Relaxed structures: Fm-3m Au(111) on Fm-3m PaN(100)

5 cells of Au(111) on 3 of PaN(100), with [1-21] along [001]; the film is strained by +1.8% and −2.0% in the plane and +0.1% along its normal. The learned potential PET-MAD placed the film on the substrate, for up to three pairs of terminations. DFT then relaxed up to 6 Å on each side of the interface, with the rest of the substrate held and the rest of the film rigid, and the same atoms of each slab alone.

The interface (Au25N15Pa15), relaxed in r2SCAN+rVV10:
55
Lattice="3.4898 3.4898 0 -6.9796 3.4898 0 0 0 35.84" pbc="T T F"
N -1.776 1.745 6.782
N 1.714 1.745 6.782
N -1.776 5.235 6.782
Pa -3.498 3.482 6.858
Pa -0.008 3.482 6.858
Pa 3.482 3.482 6.858
N -3.5 3.489 9.149
N -0.011 3.489 9.149
N 3.479 3.489 9.149
Pa -1.747 1.738 9.241
Pa -5.236 5.227 9.241
Pa -1.746 5.227 9.241
Pa 0 0 11.691
N -1.745 1.745 11.691
N 1.745 1.745 11.691
Pa -3.49 3.49 11.691
Pa 0 3.49 11.691
N -1.745 5.235 11.691
Pa -1.743 1.744 14.132
Pa -5.234 5.233 14.132
Pa -1.744 5.232 14.132
N -0.001 0.001 14.265
N -3.487 3.493 14.266
N -0.004 3.488 14.266
N 1.741 1.746 16.387
N -1.731 1.761 16.386
N -1.763 5.213 16.386
Pa -3.51 3.476 16.757
Pa 0.019 3.504 16.759
Pa 3.488 3.489 16.75
Au -3.499 1.751 19.37
Au -0.748 2.379 19.431
Au 2.021 3.139 19.39
Au -5.519 3.872 19.39
Au -2.762 4.629 19.428
Au -0.158 0.88 21.835
Au -2.255 2.998 21.829
Au 0.524 3.692 21.84
Au -4.351 5.098 21.838
Au -1.54 5.795 21.844
Au -1.756 1.415 24.192
Au 1.036 2.112 24.192
Au -3.85 3.509 24.192
Au -1.058 4.206 24.192
Au -3.152 6.3 24.192
Au -3.377 1.885 26.566
Au -0.585 2.583 26.566
Au 2.207 3.281 26.566
Au -5.471 3.978 26.566
Au -2.679 4.676 26.566
Au -0.112 0.964 28.997
Au -2.206 3.058 28.997
Au 0.585 3.756 28.997
Au -4.3 5.152 28.997
Au -1.509 5.85 28.997

The strained slab of Fm-3m Au(111) alone (Au25), relaxed in r2SCAN+rVV10:
25
Lattice="3.4898 3.4898 0 -6.9796 3.4898 0 0 0 23.04" pbc="T T F"
Au -3.493 1.77 6.755
Au -0.701 2.468 6.755
Au 2.091 3.166 6.755
Au -5.586 3.864 6.754
Au -2.795 4.562 6.754
Au -0.209 0.871 9.164
Au -2.303 2.965 9.164
Au 0.489 3.663 9.165
Au -4.397 5.058 9.164
Au -1.605 5.756 9.164
Au -1.803 1.372 11.524
Au 0.989 2.07 11.524
Au -3.897 3.466 11.524
Au -1.105 4.164 11.524
Au -3.199 6.258 11.524
Au -3.424 1.842 13.898
Au -0.632 2.54 13.898
Au 2.16 3.238 13.898
Au -5.518 3.936 13.898
Au -2.726 4.634 13.898
Au -0.159 0.922 16.329
Au -2.253 3.016 16.329
Au 0.538 3.714 16.329
Au -4.347 5.109 16.329
Au -1.555 5.808 16.329
